Relaxed structures from a DFT study of a free-standing (01-12) film of 8 cation layers cut from α (corundum, R-3c) Ga2O3; indexed on a 5.0 × 5.0 × 13.4 Å cell, bare

They can include metastable forms, forms that only their symmetry keeps from distorting, and reference structures, such as a clean host or a free molecule. Many lattices were held, and may come from another functional. Learned potentials proposed many of the starting structures, and made any amorphous part.

A film (16 Ga and 24 O atoms), relaxed in r2SCAN+rVV10:
40
Lattice="4.9907 0 0 0 5.3259 0 0 0 27" pbc="T T F"
O 4.201 0.602 6.976
O 3.197 3.265 6.977
Ga 4.787 2.379 7.389
Ga 2.611 5.042 7.39
O 1.481 1.194 7.951
O 0.927 3.857 7.952
Ga 4.981 0.023 8.766
Ga 2.418 2.686 8.766
O 4.172 1.943 9.208
O 3.229 4.606 9.208
O 0.72 0.171 10.553
O 1.692 2.834 10.553
Ga 4.954 2.072 10.935
Ga 2.449 4.735 10.935
O 3.439 0.874 11.708
O 3.965 3.537 11.707
Ga 2.462 2.35 12.448
Ga 4.945 5.013 12.447
O 0.724 1.579 12.778
O 1.691 4.242 12.778
O 3.219 2.508 14.222
O 4.186 5.171 14.222
Ga 4.957 1.737 14.552
Ga 2.449 4.4 14.553
O 1.47 0.549 15.293
O 0.944 3.213 15.292
Ga 2.459 2.015 16.065
Ga 4.945 4.677 16.065
O 4.188 1.253 16.447
O 3.215 3.916 16.447
O 1.676 2.143 17.792
O 0.733 4.805 17.792
Ga 4.913 1.4 18.234
Ga 2.485 4.063 18.234
O 3.421 0.229 19.049
O 3.976 2.892 19.049
Ga 2.291 1.706 19.611
Ga 0.115 4.369 19.61
O 0.701 0.82 20.023
O 1.705 3.483 20.024
